Relaxed crystal structures

LiWO3 (R3c), relaxed in r2SCAN+rVV10:
{"group": "R3c", "cell": {"a": 5.12, "c": 13.568}, "sites": [["Li", "6a", 0, 0, 0], ["W", "6a", 0, 0, 0.2172], ["O", "18b", 0.0586, 0.3373, 0.2977]]}

LiTaO3 (R3c), relaxed in r2SCAN+rVV10:
{"group": "R3c", "cell": {"a": 5.116, "c": 13.765}, "sites": [["Li", "6a", 0, 0, 0], ["Ta", "6a", 0, 0, 0.2166], ["O", "18b", 0.045, 0.3443, 0.2855]]}

Li2WO3(TeO3) (P21/c), relaxed in r2SCAN+rVV10:
{"group": "P2_1/c", "cell": {"a": 5.366, "b": 12.821, "c": 8.461, "beta": 124.9}, "sites": [["Li", "4e", 0.0433, 0.0705, 0.2375], ["Li", "4e", 0.2609, 0.1481, 0.0182], ["W", "4e", 0.4752, 0.0919, 0.7572], ["Te", "4e", 0.1834, 0.7015, 0.9342], ["O", "4e", 0.1511, 0.0549, 0.758], ["O", "4e", 0.1911, 0.6922, 0.7083], ["O", "4e", 0.2197, 0.2486, 0.6911], ["O", "4e", 0.3059, 0.0233, 0.1603], ["O", "4e", 0.3181, 0.0933, 0.5081], ["O", "4e", 0.3338, 0.6572, 0.469]]}

K4Na4W7MoO24 (P4mm), relaxed in r2SCAN+rVV10:
{"group": "P4mm", "cell": {"a": 7.791, "c": 7.787}, "sites": [["K", "4d", 0.251, 0.251, 0], ["Na", "4d", 0.254, 0.254, 0.495], ["W", "1a", 0, 0, 0.2518], ["W", "1a", 0, 0, 0.7465], ["W", "1b", 0.5, 0.5, 0.7461], ["W", "2c", 0.5, 0, 0.2516], ["W", "2c", 0.5, 0, 0.7467], ["Mo", "1b", 0.5, 0.5, 0.2504], ["O", "1a", 0, 0, -0.0014], ["O", "1a", 0, 0, 0.4996], ["O", "1b", 0.5, 0.5, 0.5031], ["O", "1b", 0.5, 0.5, 0.9917], ["O", "2c", 0.5, 0, -0.0025], ["O", "2c", 0.5, 0, 0.5004], ["O", "4e", 0.2495, 0, 0.7445], ["O", "4e", 0.2486, 0, 0.2539], ["O", "4f", 0.2442, 0.5, 0.2541], ["O", "4f", 0.2486, 0.5, 0.7436]]}
